Relaxed structures: MgSb4Te7

In MgSb4Te7, every Mg atom was replaced by Ni, Zn or Cd. Each began in the structure of MgSb4Te7, and the atoms and the lattice relaxed within its symmetry.

MgSb4Te7 (P-3m1), relaxed in rev-vdW-DF2 (VASP):
{"group": "P-3m1", "cell": {"a": 4.313, "c": 23.649}, "sites": [["Mg", "1a", 0, 0, 0], ["Sb", "2d", "1/3", "2/3", 0.1554], ["Sb", "2d", "1/3", "2/3", 0.4162], ["Te", "1b", 0, 0, 0.5], ["Te", "2c", 0, 0, 0.2269], ["Te", "2d", "1/3", "2/3", 0.6565], ["Te", "2d", "1/3", "2/3", 0.931]]}

NiSb4Te7 (P-3m1), relaxed in rev-vdW-DF2 (VASP):
{"group": "P-3m1", "cell": {"a": 4.176, "c": 23.588}, "sites": [["Ni", "1a", 0, 0, 0], ["Sb", "2d", "1/3", "2/3", 0.144], ["Sb", "2d", "1/3", "2/3", 0.4132], ["Te", "1b", 0, 0, 0.5], ["Te", "2c", 0, 0, 0.2199], ["Te", "2d", "1/3", "2/3", 0.6631], ["Te", "2d", "1/3", "2/3", 0.9459]]}

ZnSb4Te7 (P-3m1), relaxed in rev-vdW-DF2 (VASP):
{"group": "P-3m1", "cell": {"a": 4.29, "c": 23.378}, "sites": [["Sb", "2d", "1/3", "2/3", 0.1517], ["Sb", "2d", "1/3", "2/3", 0.4147], ["Te", "1b", 0, 0, 0.5], ["Te", "2c", 0, 0, 0.2249], ["Te", "2d", "1/3", "2/3", 0.6594], ["Te", "2d", "1/3", "2/3", 0.9348], ["Zn", "1a", 0, 0, 0]]}

CdSb4Te7 (P-3m1), relaxed in r2SCAN+rVV10 (VASP):
{"group": "P-3m1", "cell": {"a": 4.312, "c": 23.904}, "sites": [["Cd", "1a", 0, 0, 0], ["Sb", "2d", "1/3", "2/3", 0.1542], ["Sb", "2d", "1/3", "2/3", 0.4178], ["Te", "1b", 0, 0, 0.5], ["Te", "2c", 0, 0, 0.224], ["Te", "2d", "1/3", "2/3", 0.6531], ["Te", "2d", "1/3", "2/3", 0.929]]}

CdSb4Te7 (P-3m1), relaxed in rev-vdW-DF2 (VASP):
{"group": "P-3m1", "cell": {"a": 4.339, "c": 23.461}, "sites": [["Cd", "1a", 0, 0, 0], ["Sb", "2d", "1/3", "2/3", 0.1572], ["Sb", "2d", "1/3", "2/3", 0.416], ["Te", "1b", 0, 0, 0.5], ["Te", "2c", 0, 0, 0.2291], ["Te", "2d", "1/3", "2/3", 0.657], ["Te", "2d", "1/3", "2/3", 0.9277]]}

CdSb4Te7 (P-3m1), held on the lattice of MgSb4Te7, relaxed in r2SCAN+rVV10 (VASP):
{"group": "P-3m1", "cell": {"a": 4.287, "c": 24.075}, "sites": [["Cd", "1a", 0, 0, 0], ["Sb", "2d", "1/3", "2/3", 0.154], ["Sb", "2d", "1/3", "2/3", 0.4179], ["Te", "1b", 0, 0, 0.5], ["Te", "2c", 0, 0, 0.2238], ["Te", "2d", "1/3", "2/3", 0.6528], ["Te", "2d", "1/3", "2/3", 0.929]]}

CdSb4Te7 (P-3m1), held on the lattice of MgSb4Te7, relaxed in rev-vdW-DF2 (VASP):
{"group": "P-3m1", "cell": {"a": 4.314, "c": 23.634}, "sites": [["Cd", "1a", 0, 0, 0], ["Sb", "2d", "1/3", "2/3", 0.157], ["Sb", "2d", "1/3", "2/3", 0.4161], ["Te", "1b", 0, 0, 0.5], ["Te", "2c", 0, 0, 0.229], ["Te", "2d", "1/3", "2/3", 0.6568], ["Te", "2d", "1/3", "2/3", 0.9277]]}
